Relaxed structures from a DFT study of the Rh adatom on Rh-terminated Pnma Rh2Si(100)

They can include metastable forms and reference structures, such as a clean host or a free molecule. Learned potentials proposed many of the starting structures, and made any amorphous part.

The clean face (13 Rh and 8 Si atoms), relaxed in r2SCAN with the first 9 atoms held:
21
Lattice="3.9227 0 0 0 7.3621 0 0 0 24" pbc="T T F"
Si 2.942 6.579 6.5
Si 0.981 2.898 6.789
Rh 0.981 0.515 7.143
Rh 0.981 5.123 7.865
Rh 2.942 2.239 8.154
Rh 2.942 6.847 8.875
Si 2.942 4.464 9.23
Si 0.981 0.783 9.519
Rh 0.981 3.166 9.873
Rh 0.981 5.911 10.565
Rh 2.942 1.447 10.869
Rh 2.942 4.202 11.634
Si 2.942 6.566 11.998
Si 0.981 2.917 12.24
Rh 0.981 0.513 12.514
Rh 0.981 5.171 13.335
Rh 2.942 2.201 13.633
Rh 2.942 6.909 14.37
Si 2.942 4.432 14.548
Si 0.981 0.999 14.785
Rh 0.981 3.263 15.299

A slab (52 Rh and 32 Si atoms), relaxed in r2SCAN with the first 36 atoms held:
84
Lattice="7.8453 -7.3621 0 7.8453 7.3621 0 0 0 24" pbc="T T F"
Si 2.942 -0.783 6.5
Si 6.865 -0.783 6.5
Si 10.787 -0.783 6.5
Si 14.71 -0.783 6.5
Si 4.903 -4.464 6.789
Si 8.826 -4.464 6.789
Si 4.903 2.898 6.789
Si 8.826 2.898 6.789
Rh 0.981 0.515 7.143
Rh 4.903 0.515 7.143
Rh 8.826 0.515 7.143
Rh 12.749 0.515 7.143
Rh 4.903 -2.239 7.865
Rh 8.826 -2.239 7.865
Rh 12.749 -2.239 7.865
Rh 8.826 5.123 7.865
Rh 6.865 -5.123 8.154
Rh 2.942 2.239 8.154
Rh 6.865 2.239 8.154
Rh 10.787 2.239 8.154
Rh 2.942 -0.515 8.875
Rh 6.865 -0.515 8.875
Rh 10.787 -0.515 8.875
Rh 14.71 -0.515 8.875
Si 6.865 -2.898 9.23
Si 10.787 -2.898 9.23
Si 6.865 4.464 9.23
Si 10.787 4.464 9.23
Si 0.981 0.783 9.519
Si 4.903 0.783 9.519
Si 8.826 0.783 9.519
Si 12.749 0.783 9.519
Rh 4.903 -4.196 9.873
Rh 8.826 -4.196 9.873
Rh 4.903 3.166 9.873
Rh 8.826 3.166 9.873
Rh 4.903 -1.453 10.566
Rh 8.826 -1.453 10.566
Rh 12.749 -1.453 10.566
Rh 8.826 5.91 10.566
Rh 6.865 -5.914 10.868
Rh 2.942 1.448 10.868
Rh 6.865 1.448 10.868
Rh 10.787 1.448 10.868
Rh 6.865 -3.16 11.633
Rh 10.787 -3.16 11.633
Rh 6.865 4.202 11.633
Rh 10.787 4.202 11.633
Si 2.942 -0.796 11.996
Si 6.865 -0.796 11.996
Si 10.787 -0.796 11.996
Si 14.71 -0.796 11.996
Si 4.903 -4.446 12.24
Si 8.826 -4.446 12.24
Si 4.903 2.916 12.24
Si 8.826 2.916 12.24
Rh 0.981 0.513 12.512
Rh 4.903 0.513 12.512
Rh 8.826 0.513 12.512
Rh 12.749 0.513 12.512
Rh 4.903 -2.191 13.333
Rh 8.826 -2.191 13.333
Rh 12.749 -2.191 13.333
Rh 8.826 5.171 13.333
Rh 6.865 -5.16 13.632
Rh 2.942 2.202 13.632
Rh 6.865 2.202 13.632
Rh 10.787 2.202 13.632
Rh 2.942 -0.452 14.368
Rh 6.865 -0.452 14.368
Rh 10.787 -0.452 14.368
Rh 14.71 -0.452 14.368
Si 6.865 -2.93 14.546
Si 10.787 -2.93 14.546
Si 6.865 4.432 14.546
Si 10.787 4.432 14.546
Si 8.826 -6.362 14.783
Si 4.903 1 14.783
Si 8.826 1 14.783
Si 12.749 1 14.783
Rh 4.903 -4.098 15.296
Rh 8.826 -4.098 15.296
Rh 4.903 3.264 15.296
Rh 8.826 3.264 15.296

A slab (53 Rh and 32 Si atoms), relaxed in r2SCAN with the first 36 atoms held:
85
Lattice="7.8453 -7.3621 0 7.8453 7.3621 0 0 0 24" pbc="T T F"
Si 2.942 -0.783 6.5
Si 6.865 -0.783 6.5
Si 10.787 -0.783 6.5
Si 14.71 -0.783 6.5
Si 4.903 -4.464 6.789
Si 8.826 -4.464 6.789
Si 4.903 2.898 6.789
Si 8.826 2.898 6.789
Rh 0.981 0.515 7.143
Rh 4.903 0.515 7.143
Rh 8.826 0.515 7.143
Rh 12.749 0.515 7.143
Rh 4.903 -2.239 7.865
Rh 8.826 -2.239 7.865
Rh 12.749 -2.239 7.865
Rh 8.826 5.123 7.865
Rh 6.865 -5.123 8.154
Rh 2.942 2.239 8.154
Rh 6.865 2.239 8.154
Rh 10.787 2.239 8.154
Rh 2.942 -0.515 8.875
Rh 6.865 -0.515 8.875
Rh 10.787 -0.515 8.875
Rh 14.71 -0.515 8.875
Si 6.865 -2.898 9.23
Si 10.787 -2.898 9.23
Si 6.865 4.464 9.23
Si 10.787 4.464 9.23
Si 0.981 0.783 9.519
Si 4.903 0.783 9.519
Si 8.826 0.783 9.519
Si 12.749 0.783 9.519
Rh 4.903 -4.196 9.873
Rh 8.826 -4.196 9.873
Rh 4.903 3.166 9.873
Rh 8.826 3.166 9.873
Rh 4.896 -1.454 10.562
Rh 12.756 -1.454 10.563
Rh 8.826 -1.446 10.57
Rh 8.826 5.912 10.571
Rh 6.867 -5.912 10.867
Rh 6.871 1.446 10.873
Rh 10.78 1.446 10.873
Rh 2.94 1.45 10.867
Rh 6.867 -3.162 11.616
Rh 10.785 -3.161 11.616
Rh 6.871 4.193 11.635
Rh 10.781 4.193 11.635
Si 2.937 -0.799 11.994
Si 6.863 -0.791 11.973
Si 10.789 -0.791 11.974
Si 14.715 -0.799 11.994
Si 4.906 -4.456 12.237
Si 8.826 -4.44 12.247
Si 4.901 2.907 12.238
Si 8.826 2.907 12.257
Rh 0.981 0.527 12.517
Rh 4.899 0.498 12.513
Rh 12.752 0.498 12.513
Rh 8.826 0.519 12.555
Rh 4.91 -2.225 13.343
Rh 8.826 -2.184 13.303
Rh 12.742 -2.225 13.343
Rh 8.826 5.163 13.343
Rh 6.84 2.187 13.63
Rh 10.812 2.187 13.629
Rh 6.853 -5.135 13.652
Rh 2.953 2.227 13.652
Rh 6.787 -0.463 14.347
Rh 10.865 -0.463 14.348
Rh 2.938 -0.456 14.36
Rh 14.713 -0.457 14.36
Si 6.867 4.417 14.542
Si 10.785 4.417 14.542
Si 6.871 -2.889 14.677
Si 10.78 -2.888 14.677
Si 8.826 -6.383 14.788
Si 4.887 1.01 14.787
Si 12.764 1.01 14.788
Si 8.825 0.854 14.907
Rh 4.896 -4.091 15.337
Rh 8.826 -4.09 15.301
Rh 8.826 3.181 15.251
Rh 4.911 3.271 15.337
Rh 8.825 -1.392 15.823

A slab (53 Rh and 32 Si atoms), relaxed in r2SCAN with the first 36 atoms held:
85
Lattice="7.8453 -7.3621 0 7.8453 7.3621 0 0 0 24" pbc="T T F"
Si 2.942 -0.783 6.5
Si 6.865 -0.783 6.5
Si 10.787 -0.783 6.5
Si 14.71 -0.783 6.5
Si 4.903 -4.464 6.789
Si 8.826 -4.464 6.789
Si 4.903 2.898 6.789
Si 8.826 2.898 6.789
Rh 0.981 0.515 7.143
Rh 4.903 0.515 7.143
Rh 8.826 0.515 7.143
Rh 12.749 0.515 7.143
Rh 4.903 -2.239 7.865
Rh 8.826 -2.239 7.865
Rh 12.749 -2.239 7.865
Rh 8.826 5.123 7.865
Rh 6.865 -5.123 8.154
Rh 2.942 2.239 8.154
Rh 6.865 2.239 8.154
Rh 10.787 2.239 8.154
Rh 2.942 -0.515 8.875
Rh 6.865 -0.515 8.875
Rh 10.787 -0.515 8.875
Rh 14.71 -0.515 8.875
Si 6.865 -2.898 9.23
Si 10.787 -2.898 9.23
Si 6.865 4.464 9.23
Si 10.787 4.464 9.23
Si 0.981 0.783 9.519
Si 4.903 0.783 9.519
Si 8.826 0.783 9.519
Si 12.749 0.783 9.519
Rh 4.903 -4.196 9.873
Rh 8.826 -4.196 9.873
Rh 4.903 3.166 9.873
Rh 8.826 3.166 9.873
Rh 8.829 -1.45 10.565
Rh 12.745 -1.45 10.565
Rh 4.904 -1.44 10.577
Rh 8.825 5.923 10.578
Rh 6.874 -5.923 10.873
Rh 2.942 1.439 10.875
Rh 6.856 1.439 10.873
Rh 10.787 1.451 10.863
Rh 6.875 -3.156 11.625
Rh 10.787 -3.156 11.624
Rh 6.855 4.206 11.625
Rh 10.787 4.198 11.628
Si 2.942 -0.796 12.001
Si 6.855 -0.793 12.013
Si 10.787 -0.791 11.987
Si 14.719 -0.793 12.013
Si 4.912 -4.445 12.237
Si 8.817 2.917 12.238
Si 8.824 -4.448 12.254
Si 4.906 2.914 12.254
Rh 8.828 0.514 12.507
Rh 12.747 0.514 12.507
Rh 0.985 0.513 12.565
Rh 4.899 0.513 12.565
Rh 4.914 -2.21 13.323
Rh 8.816 -2.169 13.316
Rh 12.758 -2.169 13.316
Rh 8.815 5.152 13.323
Rh 6.843 -5.163 13.618
Rh 2.942 2.213 13.571
Rh 6.886 2.199 13.618
Rh 10.787 2.201 13.632
Rh 2.942 -0.557 14.384
Rh 10.788 -0.455 14.36
Rh 6.868 -0.446 14.387
Rh 14.707 -0.446 14.387
Si 6.859 -2.925 14.54
Si 10.787 -2.909 14.547
Si 6.87 4.437 14.54
Si 10.787 4.407 14.565
Si 8.832 1.005 14.781
Si 12.743 1.005 14.781
Si 1 0.893 14.892
Si 4.885 0.894 14.891
Rh 8.836 -4.13 15.21
Rh 4.893 3.233 15.211
Rh 4.905 -4.096 15.311
Rh 8.824 3.266 15.311
Rh 2.942 1.579 16.118

A slab (53 Rh and 32 Si atoms), relaxed in r2SCAN with the first 36 atoms held:
85
Lattice="7.8453 -7.3621 0 7.8453 7.3621 0 0 0 24" pbc="T T F"
Si 2.942 -0.783 6.5
Si 6.865 -0.783 6.5
Si 10.787 -0.783 6.5
Si 14.71 -0.783 6.5
Si 4.903 -4.464 6.789
Si 8.826 -4.464 6.789
Si 4.903 2.898 6.789
Si 8.826 2.898 6.789
Rh 0.981 0.515 7.143
Rh 4.903 0.515 7.143
Rh 8.826 0.515 7.143
Rh 12.749 0.515 7.143
Rh 4.903 -2.239 7.865
Rh 8.826 -2.239 7.865
Rh 12.749 -2.239 7.865
Rh 8.826 5.123 7.865
Rh 6.865 -5.123 8.154
Rh 2.942 2.239 8.154
Rh 6.865 2.239 8.154
Rh 10.787 2.239 8.154
Rh 2.942 -0.515 8.875
Rh 6.865 -0.515 8.875
Rh 10.787 -0.515 8.875
Rh 14.71 -0.515 8.875
Si 6.865 -2.898 9.23
Si 10.787 -2.898 9.23
Si 6.865 4.464 9.23
Si 10.787 4.464 9.23
Si 0.981 0.783 9.519
Si 4.903 0.783 9.519
Si 8.826 0.783 9.519
Si 12.749 0.783 9.519
Rh 4.903 -4.196 9.873
Rh 8.826 -4.196 9.873
Rh 4.903 3.166 9.873
Rh 8.826 3.166 9.873
Rh 4.892 -1.461 10.562
Rh 8.82 -1.452 10.555
Rh 12.764 -1.443 10.575
Rh 8.827 5.925 10.584
Rh 6.866 -5.922 10.885
Rh 2.946 1.436 10.862
Rh 6.863 1.45 10.871
Rh 10.792 1.451 10.87
Rh 6.846 -3.176 11.615
Rh 10.791 -3.143 11.599
Rh 6.867 4.204 11.641
Rh 10.783 4.195 11.65
Si 2.939 -0.802 12.018
Si 6.869 -0.804 11.995
Si 10.79 -0.787 12.001
Si 14.707 -0.792 12.018
Si 8.827 -4.447 12.214
Si 4.917 2.906 12.233
Si 4.908 -4.46 12.253
Si 8.819 2.924 12.265
Rh 4.922 0.477 12.511
Rh 8.827 0.536 12.513
Rh 12.739 0.506 12.534
Rh 0.983 0.531 12.552
Rh 8.813 -2.182 13.215
Rh 4.92 -2.215 13.366
Rh 12.727 -2.227 13.362
Rh 8.81 5.185 13.355
Rh 2.97 2.216 13.53
Rh 6.831 2.186 13.647
Rh 10.804 2.185 13.646
Rh 6.934 -5.092 13.721
Rh 6.896 -0.477 14.394
Rh 10.765 -0.482 14.389
Rh 2.951 -0.434 14.393
Rh 14.691 -0.445 14.392
Si 10.778 4.423 14.532
Si 10.734 -2.942 14.574
Si 6.832 4.406 14.559
Si 6.877 -2.912 14.664
Si 8.807 -6.42 14.832
Si 4.918 0.92 14.806
Si 8.828 0.908 14.838
Si 12.744 1.011 14.798
Rh 4.889 -4.092 15.34
Rh 4.817 3.175 15.308
Rh 8.817 3.211 15.261
Rh 8.818 -2.285 15.787
Rh 9.886 -4.729 15.947

A slab (53 Rh and 32 Si atoms), relaxed in r2SCAN with the first 36 atoms held:
85
Lattice="7.8453 -7.3621 0 7.8453 7.3621 0 0 0 24" pbc="T T F"
Si 2.942 -0.783 6.5
Si 6.865 -0.783 6.5
Si 10.787 -0.783 6.5
Si 14.71 -0.783 6.5
Si 4.903 -4.464 6.789
Si 8.826 -4.464 6.789
Si 4.903 2.898 6.789
Si 8.826 2.898 6.789
Rh 0.981 0.515 7.143
Rh 4.903 0.515 7.143
Rh 8.826 0.515 7.143
Rh 12.749 0.515 7.143
Rh 4.903 -2.239 7.865
Rh 8.826 -2.239 7.865
Rh 12.749 -2.239 7.865
Rh 8.826 5.123 7.865
Rh 6.865 -5.123 8.154
Rh 2.942 2.239 8.154
Rh 6.865 2.239 8.154
Rh 10.787 2.239 8.154
Rh 2.942 -0.515 8.875
Rh 6.865 -0.515 8.875
Rh 10.787 -0.515 8.875
Rh 14.71 -0.515 8.875
Si 6.865 -2.898 9.23
Si 10.787 -2.898 9.23
Si 6.865 4.464 9.23
Si 10.787 4.464 9.23
Si 0.981 0.783 9.519
Si 4.903 0.783 9.519
Si 8.826 0.783 9.519
Si 12.749 0.783 9.519
Rh 4.903 -4.196 9.873
Rh 8.826 -4.196 9.873
Rh 4.903 3.166 9.873
Rh 8.826 3.166 9.873
Rh 8.832 -1.452 10.566
Rh 12.742 -1.452 10.566
Rh 4.901 -1.45 10.569
Rh 8.828 5.913 10.569
Rh 6.867 -5.917 10.871
Rh 2.942 1.44 10.866
Rh 6.862 1.445 10.871
Rh 10.787 1.445 10.873
Rh 6.849 -3.17 11.626
Rh 6.88 4.192 11.626
Rh 10.787 4.203 11.637
Rh 10.787 -3.175 11.666
Si 2.942 -0.798 12.011
Si 6.858 -0.792 11.984
Si 10.787 -0.797 12.037
Si 14.716 -0.792 11.984
Si 8.801 -4.455 12.235
Si 4.896 -4.449 12.244
Si 4.928 2.907 12.235
Si 8.833 2.914 12.244
Rh 0.983 0.514 12.519
Rh 4.901 0.514 12.518
Rh 8.831 0.513 12.519
Rh 12.744 0.513 12.519
Rh 4.905 -2.195 13.338
Rh 8.762 -2.165 13.293
Rh 12.812 -2.165 13.293
Rh 8.824 5.167 13.338
Rh 2.942 2.15 13.627
Rh 10.787 2.173 13.622
Rh 6.866 -5.167 13.66
Rh 6.863 2.195 13.659
Si 10.787 -2.948 14.233
Rh 2.942 -0.464 14.386
Rh 6.852 -0.454 14.367
Rh 14.723 -0.454 14.367
Rh 10.788 -0.448 14.49
Si 10.787 4.416 14.522
Si 6.845 -2.938 14.583
Si 6.884 4.424 14.582
Si 8.818 -6.323 14.785
Si 4.911 1.038 14.786
Si 8.837 0.959 14.807
Si 12.737 0.959 14.807
Rh 4.882 -4.122 15.296
Rh 8.859 -4.022 15.286
Rh 8.847 3.24 15.295
Rh 4.87 3.341 15.286
Rh 10.788 -2.513 16.363
